Relaxed surfaces of GaVO4 (R-3)

Miller indices refer to the conventional cell with roughly a = 5.0 Å, c = 20.2 Å. A slab's termination, or an adsorbate's site, needn't be the most stable one. Unless it was free, the lattice is the bulk crystal's, which may come from another functional.

A (0001) slab (4 Ga, 16 O and 4 V atoms), relaxed in r2SCAN+rVV10:
24
Lattice="4.963 0 0 -2.4815 4.2981 0 0 0 28.1174" pbc="T T F"
O 0 0 7.295
V 0 0 8.859
O -0.841 1.462 9.488
O 1.636 2.839 9.488
O -0.795 4.295 9.488
Ga 2.481 1.433 10.576
Ga 0 2.865 10.595
O 3.287 0.006 11.677
O 0.843 1.448 11.677
O 3.314 2.843 11.677
V 0 0 12.319
O 0 0 13.891
O 0 2.865 14.227
V 0 2.865 15.798
O 1.649 0.022 16.441
O 4.12 1.417 16.441
O 1.676 2.859 16.441
Ga 0 0 17.522
Ga 2.481 1.433 17.541
O 3.327 0.026 18.629
O 0.841 1.403 18.629
O 3.276 2.868 18.629
V 0 2.865 19.259
O 0 2.865 20.823

A (0001) slab (6 Ga, 24 O and 6 V atoms), relaxed in r2SCAN+rVV10 with the first 14 atoms held:
36
Lattice="4.963 0 0 -2.4815 4.2981 0 0 0 35.0568" pbc="T T F"
O 0 0 13.898
O 0 2.865 14.219
V 0 2.865 15.793
O 1.651 0.024 16.433
O 4.117 1.418 16.433
O 1.677 2.856 16.433
Ga 0 0 17.511
Ga 2.481 1.433 17.546
O 3.328 0.015 18.624
O 0.83 1.409 18.624
O 3.286 2.875 18.624
V 0 2.865 19.264
O 0 2.865 20.837
O 2.481 1.433 21.159
O 0 0 7.301
V 0 0 8.865
O -0.841 1.462 9.494
O 1.635 2.839 9.494
O -0.795 4.295 9.494
Ga 2.481 1.433 10.582
Ga 0 2.865 10.601
O 3.288 0.006 11.682
O 0.843 1.448 11.682
O 3.314 2.844 11.682
V 0 0 12.326
V 2.481 1.433 22.731
O -0.806 1.426 23.375
O 1.649 2.887 23.375
O -0.843 4.283 23.375
Ga 0 0 24.475
Ga 0 2.865 24.456
O 0.795 1.436 25.562
O -1.635 2.892 25.562
O 0.841 4.269 25.562
V 2.481 1.433 26.192
O 2.481 1.433 27.755
